Relaxed crystal structures

CsCr2As2 (I4/mmm), relaxed in r2SCAN:
{"group": "I4/mmm", "cell": {"a": 4.356, "c": 14.47}, "sites": [["Cs", "2a", 0, 0, 0], ["Cr", "4d", 0, 0.5, 0.25], ["As", "4e", 0, 0, 0.3376]]}
